Relaxed structures: P63/mmc CuAlO2(10-10) on Pm-3m KZnF3(100)

2 cells of CuAlO2(10-10) on 4 of KZnF3(100), with [1-210] along [011]; the film is strained by +1.0% and +0.7% in the plane and −0.4% along its normal. The learned potential PET-MAD placed the film on the substrate, for up to three pairs of terminations. DFT then relaxed up to 6 Å on each side of the interface, with the rest of the substrate held and the rest of the film rigid, and the same atoms of each slab alone.

The interface (32 Al, 32 Cu, 60 F, 20 K, 64 O and 20 Zn atoms), relaxed in r2SCAN+rVV10:
228
Lattice="4.0344 4.0344 0 -8.0688 8.0688 0 0 0 51.84" pbc="T T F"
F 2.012 2.016 6.572
F -2.022 6.05 6.572
F 2.012 6.05 6.572
F -2.022 10.085 6.572
K -0.003 4.032 6.74
K 4.032 4.032 6.74
K -4.037 8.067 6.74
K -0.003 8.067 6.74
F -0.003 2.014 8.608
Zn 2.014 2.017 8.565
F -2.021 4.034 8.608
F 2.014 4.034 8.608
F -4.037 6.049 8.608
F -0.003 6.049 8.608
Zn -2.021 6.051 8.565
Zn 2.014 6.051 8.565
F -6.055 8.069 8.608
F -2.021 8.069 8.608
F -4.037 10.083 8.608
Zn -2.021 10.085 8.565
F 2.016 2.016 10.595
K -0.002 4.03 10.63
F -2.018 6.05 10.595
F 2.016 6.05 10.595
K -4.036 8.065 10.63
K -0.002 8.065 10.63
F -2.018 10.085 10.595
K -4.036 12.099 10.63
Zn -2.017 2.017 12.61
F 0 2.017 12.61
Zn 2.017 2.017 12.61
F -2.017 4.034 12.61
F 2.017 4.034 12.61
Zn -6.052 6.052 12.61
F -4.034 6.052 12.61
Zn -2.017 6.052 12.61
F 0 6.052 12.61
F -6.052 8.069 12.61
F -2.017 8.069 12.61
F -4.034 10.086 12.61
K 0 0 14.627
F -2.017 2.017 14.627
F 2.017 2.017 14.627
K -4.034 4.034 14.627
K 0 4.034 14.627
F -6.052 6.052 14.627
F -2.017 6.052 14.627
K -4.034 8.069 14.627
Zn -2.017 2.017 16.645
F 0 2.017 16.645
Zn 2.017 2.017 16.645
F -2.017 4.034 16.645
F 2.017 4.034 16.645
Zn -6.052 6.052 16.645
F -4.034 6.052 16.645
Zn -2.017 6.052 16.645
F 0 6.052 16.645
F -6.052 8.069 16.645
F -2.017 8.069 16.645
F -4.034 10.086 16.645
K 0 0 18.662
F -2.017 2.017 18.662
F 2.017 2.017 18.662
K -4.034 4.034 18.662
K 0 4.034 18.662
F -6.052 6.052 18.662
F -2.017 6.052 18.662
K -4.034 8.069 18.662
F -1.99 3.978 20.625
Zn -2.014 6.05 20.611
F 0.058 6.026 20.625
F -4.116 6.103 20.615
F -2.067 8.152 20.615
Zn -6.045 10.081 20.63
F 0.062 1.999 20.657
F 2.037 3.974 20.657
Zn -6.103 6.105 20.73
Zn -1.963 1.965 20.76
F -6.056 8.12 20.832
F -4.084 10.092 20.832
K -4.062 4.064 22.433
K 0.067 3.97 22.51
F -2.115 6.153 22.467
F -1.707 1.711 22.775
K -3.997 8.035 22.756
F -6.249 6.252 22.893
K -8.055 8.059 23.53
F 1.698 2.342 23.738
F -1.972 4.045 23.938
F -0.006 6.01 23.938
F -3.881 5.96 24.306
F -1.921 7.919 24.306
Zn -1.855 5.893 24.593
Zn -2.353 2.357 24.736
Zn -5.737 5.741 24.714
Zn 1.593 2.447 25.679
F -0.567 2.644 25.841
F 1.399 4.607 25.843
F -6.419 8.476 25.819
F -4.435 10.461 25.819
O -3.159 3.166 26.462
O -1.251 5.291 26.524
O -5.882 5.888 26.57
O -3.888 7.93 26.611
Cu -4.502 4.509 26.757
Cu -2.59 6.631 26.827
Al -1.54 3.581 27.281
Al 0.459 5.581 27.281
Al -5.568 7.625 27.267
Al -3.583 9.609 27.267
O -1.857 1.863 28.137
O 0.146 3.896 28.116
O -7.285 7.293 28.108
O -5.302 9.343 28.134
Cu -0.535 0.542 28.218
Cu 1.461 2.58 28.252
O -2.246 4.264 28.941
O -0.221 6.286 28.942
Cu -3.591 5.594 28.997
O -4.916 6.935 28.973
Cu -1.551 7.631 28.997
O -2.892 8.956 28.973
Al -2.561 2.569 29.749
Al -6.61 6.617 29.748
Al -0.562 4.603 29.759
Al -4.586 8.629 29.758
Cu 0.448 1.568 30.6
O -0.869 2.902 30.581
Cu 2.472 3.594 30.6
O 1.139 4.912 30.579
O -6.292 8.319 30.581
O -4.278 10.336 30.582
O -3.263 3.27 31.386
Cu -4.593 4.601 31.391
O -1.25 5.292 31.39
O -5.922 5.929 31.401
Cu -2.578 6.62 31.396
O -3.905 7.946 31.402
Al -1.569 3.594 32.206
Al 0.448 5.611 32.206
Al -5.604 7.628 32.207
Al -3.586 9.645 32.207
Cu -0.559 0.57 33.023
O -1.89 1.891 33.022
Cu 1.458 2.587 33.023
O 0.127 3.908 33.022
O -7.299 7.315 33.022
O -5.282 9.332 33.022
O -2.256 4.288 33.835
Cu -3.585 5.612 33.836
O -0.238 6.306 33.835
O -4.915 6.934 33.837
Cu -1.568 7.63 33.836
O -2.898 8.951 33.837
Al -2.578 2.585 34.65
Al -0.561 4.602 34.65
Al -6.612 6.619 34.651
Al -4.595 8.636 34.651
Cu 0.449 1.578 35.466
O -0.881 2.9 35.466
Cu 2.466 3.595 35.466
O 1.136 4.917 35.466
O -6.29 8.323 35.466
O -4.273 10.341 35.466
O -3.264 3.28 36.279
Cu -4.594 4.604 36.28
O -1.247 5.297 36.279
O -5.924 5.926 36.28
Cu -2.577 6.621 36.28
O -3.907 7.943 36.28
Al -1.569 3.594 37.094
Al 0.448 5.611 37.094
Al -5.604 7.628 37.095
Al -3.586 9.645 37.095
Cu -0.559 0.57 37.91
O -1.89 1.891 37.909
Cu 1.458 2.587 37.91
O 0.127 3.908 37.909
O -7.299 7.315 37.909
O -5.282 9.332 37.909
O -2.256 4.288 38.723
Cu -3.585 5.612 38.723
O -0.238 6.306 38.723
O -4.915 6.934 38.724
Cu -1.568 7.63 38.723
O -2.898 8.951 38.724
Al -2.578 2.585 39.537
Al -0.561 4.602 39.537
Al -6.612 6.619 39.538
Al -4.595 8.636 39.538
Cu 0.45 1.578 40.354
O -0.888 2.911 40.35
Cu 2.467 3.596 40.354
O 1.129 4.929 40.35
O -6.285 8.31 40.35
O -4.268 10.327 40.35
O -3.275 3.284 41.181
Cu -4.593 4.604 41.192
O -1.258 5.301 41.181
O -5.913 5.921 41.182
Cu -2.576 6.622 41.192
O -3.896 7.938 41.182
Al -1.587 3.611 41.989
Al 0.43 5.628 41.989
Al -5.587 7.611 41.989
Al -3.57 9.629 41.989
Cu -0.56 0.569 42.743
O -1.887 1.893 42.739
Cu 1.457 2.587 42.743
O 0.131 3.91 42.739
O -7.304 7.311 42.74
O -5.287 9.329 42.74
Cu -3.587 5.611 43.614
Cu -1.57 7.629 43.614
O -2.247 4.271 43.721
O -0.23 6.288 43.721
O -4.927 6.95 43.723
O -2.91 8.967 43.723
Al -2.424 2.43 44.423
Al -0.407 4.447 44.423
Al -6.768 6.774 44.424
Al -4.751 8.791 44.424
Cu 0.448 1.578 45.244
O -0.873 2.895 45.226
Cu 2.465 3.595 45.244
O 1.144 4.912 45.226
O -6.303 8.326 45.228
O -4.286 10.344 45.228

The strained slab of P63/mmc CuAlO2(10-10) alone (32 Al, 32 Cu and 64 O atoms), relaxed in r2SCAN+rVV10:
128
Lattice="4.0344 4.0344 0 -8.0688 8.0688 0 0 0 32" pbc="T T F"
O -3.273 3.284 6.652
Cu -4.593 4.603 6.661
O -1.256 5.301 6.652
O -5.912 5.922 6.653
Cu -2.575 6.62 6.661
O -3.895 7.939 6.653
Al -1.724 3.752 7.458
Al 0.293 5.769 7.458
Al -5.444 7.471 7.46
Al -3.427 9.488 7.46
O -1.897 1.908 8.157
O 0.12 3.925 8.157
O -7.288 7.299 8.158
O -5.271 9.316 8.158
Cu -0.558 0.569 8.28
Cu 1.459 2.586 8.28
O -2.257 4.285 9.133
Cu -3.583 5.611 9.134
O -0.24 6.302 9.133
O -4.91 6.937 9.134
Cu -1.566 7.629 9.134
O -2.892 8.954 9.134
Al -2.556 2.567 9.883
Al -0.539 4.584 9.883
Al -6.629 6.639 9.883
Al -4.612 8.656 9.883
Cu 0.451 1.577 10.69
O -0.868 2.895 10.689
Cu 2.468 3.594 10.69
O 1.15 4.912 10.689
O -6.299 8.328 10.69
O -4.282 10.345 10.69
O -3.256 3.267 11.521
Cu -4.592 4.603 11.518
O -1.238 5.284 11.521
O -5.929 5.939 11.521
Cu -2.575 6.62 11.518
O -3.912 7.956 11.521
Al -1.567 3.594 12.334
Al 0.45 5.611 12.334
Al -5.601 7.628 12.335
Al -3.584 9.646 12.335
Cu -0.557 0.57 13.15
O -1.887 1.892 13.149
Cu 1.46 2.587 13.15
O 0.13 3.909 13.149
O -7.296 7.315 13.149
O -5.279 9.332 13.149
O -2.253 4.289 13.963
Cu -3.583 5.613 13.963
O -0.236 6.306 13.963
O -4.913 6.935 13.964
Cu -1.565 7.63 13.963
O -2.896 8.952 13.964
Al -2.575 2.586 14.777
Al -0.558 4.603 14.777
Al -6.61 6.62 14.778
Al -4.593 8.637 14.778
Cu 0.452 1.579 15.594
O -0.879 2.9 15.593
Cu 2.469 3.596 15.594
O 1.138 4.917 15.593
O -6.288 8.324 15.593
O -4.271 10.341 15.593
O -3.262 3.28 16.406
Cu -4.591 4.604 16.407
O -1.244 5.298 16.406
O -5.921 5.926 16.407
Cu -2.574 6.622 16.407
O -3.904 7.944 16.407
Al -1.567 3.594 17.221
Al 0.45 5.611 17.221
Al -5.601 7.628 17.222
Al -3.584 9.646 17.222
Cu -0.557 0.57 18.037
O -1.887 1.892 18.037
Cu 1.46 2.587 18.037
O 0.13 3.909 18.037
O -7.296 7.315 18.037
O -5.279 9.332 18.037
O -2.253 4.289 18.85
Cu -3.583 5.613 18.851
O -0.236 6.306 18.85
O -4.913 6.935 18.851
Cu -1.565 7.63 18.851
O -2.896 8.952 18.851
Al -2.575 2.586 19.665
Al -0.558 4.603 19.665
Al -6.61 6.62 19.666
Al -4.593 8.637 19.666
Cu 0.452 1.579 20.481
O -0.885 2.912 20.478
Cu 2.469 3.596 20.481
O 1.132 4.929 20.478
O -6.282 8.31 20.477
O -4.265 10.328 20.477
O -3.273 3.285 21.308
Cu -4.591 4.605 21.319
O -1.255 5.302 21.308
O -5.911 5.921 21.31
Cu -2.573 6.622 21.319
O -3.894 7.939 21.31
Al -1.584 3.611 22.116
Al 0.433 5.628 22.116
Al -5.585 7.612 22.117
Al -3.568 9.629 22.117
Cu -0.557 0.57 22.87
O -1.884 1.894 22.866
Cu 1.46 2.587 22.87
O 0.133 3.911 22.866
O -7.302 7.312 22.867
O -5.284 9.329 22.867
Cu -3.584 5.612 23.742
Cu -1.567 7.629 23.742
O -2.244 4.272 23.849
O -0.227 6.289 23.849
O -4.925 6.95 23.85
O -2.908 8.968 23.85
Al -2.422 2.43 24.551
Al -0.404 4.448 24.551
Al -6.766 6.775 24.551
Al -4.748 8.792 24.551
Cu 0.45 1.579 25.371
O -0.87 2.895 25.353
Cu 2.467 3.596 25.371
O 1.147 4.913 25.353
O -6.301 8.327 25.355
O -4.284 10.344 25.355

The interface (32 Al, 32 Cu, 60 F, 20 K, 64 O and 20 Zn atoms), relaxed in r2SCAN+rVV10:
228
Lattice="4.0344 4.0344 0 -8.0688 8.0688 0 0 0 53.76" pbc="T T F"
F -0.006 2.02 7.248
F -2.027 4.033 7.245
F 2.008 4.033 7.245
F -4.041 6.055 7.248
F -0.006 6.055 7.248
F -6.061 8.067 7.245
F -2.027 8.067 7.245
F -4.041 10.089 7.248
Zn 2.01 2.018 7.313
Zn -2.025 6.052 7.313
Zn 2.01 6.052 7.313
Zn -2.025 10.087 7.313
K -0.005 4.034 9.232
K 4.029 4.034 9.232
K -4.039 8.068 9.232
K -0.005 8.068 9.232
F 2.013 2.017 9.3
F -2.021 6.051 9.3
F 2.013 6.051 9.3
F -2.021 10.085 9.3
F -0.004 2.017 11.31
Zn 2.013 2.019 11.315
F -2.022 4.036 11.311
F 2.012 4.036 11.311
F -4.038 6.051 11.31
Zn -2.021 6.053 11.315
F -0.004 6.051 11.31
Zn 2.013 6.053 11.315
F -6.056 8.071 11.311
F -2.022 8.071 11.311
F -4.038 10.085 11.31
Zn -2.021 10.087 11.315
K 0 0 13.325
F -2.017 2.017 13.325
F 2.017 2.017 13.325
K -4.034 4.034 13.325
K 0 4.034 13.325
F -6.052 6.052 13.325
F -2.017 6.052 13.325
K -4.034 8.069 13.325
Zn -2.017 2.017 15.342
F 0 2.017 15.342
Zn 2.017 2.017 15.342
F -2.017 4.034 15.342
F 2.017 4.034 15.342
Zn -6.052 6.052 15.342
F -4.034 6.052 15.342
Zn -2.017 6.052 15.342
F 0 6.052 15.342
F -6.052 8.069 15.342
F -2.017 8.069 15.342
F -4.034 10.086 15.342
K 0 0 17.359
F -2.017 2.017 17.359
F 2.017 2.017 17.359
K -4.034 4.034 17.359
K 0 4.034 17.359
F -6.052 6.052 17.359
F -2.017 6.052 17.359
K -4.034 8.069 17.359
Zn -2.017 2.017 19.377
F 0 2.017 19.377
Zn 2.017 2.017 19.377
F -2.017 4.034 19.377
F 2.017 4.034 19.377
Zn -6.052 6.052 19.377
F -4.034 6.052 19.377
Zn -2.017 6.052 19.377
F 0 6.052 19.377
F -6.052 8.069 19.377
F -2.017 8.069 19.377
F -4.034 10.086 19.377
F -2.018 2.02 21.398
F 2.011 2.024 21.392
K -4.04 4.042 21.363
K 0.001 4.033 21.353
F -6.043 6.045 21.385
F -2.007 6.042 21.398
K -8.056 8.059 21.361
K -4.032 8.066 21.355
F -6.048 8.054 23.341
F -4.017 10.084 23.339
Zn -2.01 2.012 23.418
F 0.009 2.02 23.382
F -2.014 4.037 23.396
F 2.017 4.028 23.382
Zn -6.047 6.049 23.436
F -4.039 6.044 23.36
F 0 6.05 23.395
Zn -2.03 6.067 23.431
F -2.007 8.075 23.359
Zn -6.03 10.066 23.42
K -0.006 4.043 25.146
K -0.023 0.025 25.239
K -3.994 3.995 25.248
K -4.032 8.069 25.215
F -1.995 1.997 25.43
F -6.053 6.055 25.446
F -2.115 6.153 25.422
F -5.934 9.973 25.394
O 0.386 1.604 27.793
Cu -0.972 2.885 27.824
O 2.442 3.66 27.792
O -2.252 4.247 27.784
Cu 1.161 5.019 27.82
O -0.202 6.298 27.784
Al -1.771 5.816 28.548
Al -0.047 0.059 28.626
Al 1.954 2.091 28.551
Al -3.791 3.802 28.623
O -3.612 5.639 29.286
O -1.593 7.658 29.286
O -6.283 8.312 29.285
O -4.266 10.329 29.285
Cu -4.949 6.974 29.391
Cu -2.928 8.995 29.39
O 1.426 2.621 30.246
Cu 0.096 3.95 30.236
O -1.234 5.28 30.242
O -0.592 0.604 30.281
Cu -1.92 1.931 30.271
O -3.247 3.259 30.278
Al -2.943 4.981 31.012
Al -0.935 6.99 31.011
Al -6.939 8.977 31.012
Al -4.93 10.986 31.012
O -4.636 4.648 31.819
Cu -5.953 5.965 31.819
O -2.618 6.665 31.819
O -7.271 7.283 31.818
Cu -3.936 7.983 31.815
O -5.255 9.301 31.817
O 0.428 1.605 32.649
Cu -0.907 2.943 32.643
O 2.442 3.619 32.649
O -2.246 4.277 32.649
Cu 1.104 4.954 32.643
O -0.232 6.291 32.649
Al -3.936 3.948 33.461
Al -1.919 5.965 33.461
Al -7.971 7.982 33.459
Al -5.953 10 33.459
O -3.614 5.652 34.275
Cu -4.943 6.976 34.276
O -1.597 7.669 34.275
O -6.274 8.297 34.275
Cu -2.926 8.993 34.276
O -4.257 10.314 34.275
O -0.588 0.608 35.089
Cu -1.918 1.932 35.089
O 1.429 2.626 35.089
O -3.248 3.254 35.09
Cu 0.1 3.95 35.089
O -1.231 5.271 35.09
Al -2.928 4.956 35.904
Al -0.91 6.973 35.904
Al -6.962 8.991 35.903
Al -4.945 11.008 35.903
O -4.623 4.643 36.719
Cu -5.952 5.967 36.72
O -2.606 6.66 36.719
O -7.283 7.288 36.719
Cu -3.935 7.984 36.72
O -5.266 9.306 36.719
O 0.42 1.617 37.532
Cu -0.909 2.941 37.533
O 2.438 3.634 37.532
O -2.239 4.263 37.533
Cu 1.108 4.958 37.533
O -0.222 6.28 37.533
Al -3.936 3.948 38.348
Al -1.919 5.965 38.348
Al -7.971 7.982 38.347
Al -5.953 10 38.347
O -3.614 5.652 39.163
Cu -4.943 6.976 39.163
O -1.597 7.669 39.163
O -6.274 8.297 39.163
Cu -2.926 8.993 39.163
O -4.257 10.314 39.163
O -0.588 0.608 39.976
Cu -1.918 1.932 39.977
O 1.429 2.626 39.976
O -3.248 3.254 39.977
Cu 0.1 3.95 39.977
O -1.231 5.271 39.977
Al -2.928 4.956 40.792
Al -0.91 6.973 40.792
Al -6.962 8.991 40.791
Al -4.945 11.008 40.791
O -4.617 4.63 41.603
Cu -5.952 5.967 41.608
O -2.6 6.647 41.603
O -7.289 7.3 41.604
Cu -3.934 7.984 41.608
O -5.272 9.318 41.604
O 0.409 1.621 42.434
Cu -0.908 2.942 42.445
O 2.427 3.639 42.434
O -2.229 4.258 42.436
Cu 1.109 4.959 42.445
O -0.211 6.275 42.436
Al -3.92 3.931 43.243
Al -1.903 5.949 43.243
Al -7.988 8 43.242
Al -5.971 10.017 43.242
O -3.62 5.649 43.993
Cu -4.944 6.975 43.996
O -1.602 7.666 43.993
O -6.271 8.299 43.993
Cu -2.927 8.993 43.996
O -4.254 10.316 43.993
Cu -1.919 1.931 44.868
Cu 0.098 3.949 44.868
O -0.579 0.591 44.975
O 1.438 2.608 44.975
O -3.26 3.27 44.977
O -1.243 5.287 44.977
Al -3.083 5.111 45.677
Al -1.066 7.129 45.677
Al -6.808 8.836 45.677
Al -4.791 10.853 45.677
O -4.636 4.646 46.481
Cu -5.954 5.967 46.497
O -2.619 6.664 46.481
O -7.274 7.284 46.479
Cu -3.936 7.984 46.497
O -5.257 9.301 46.479
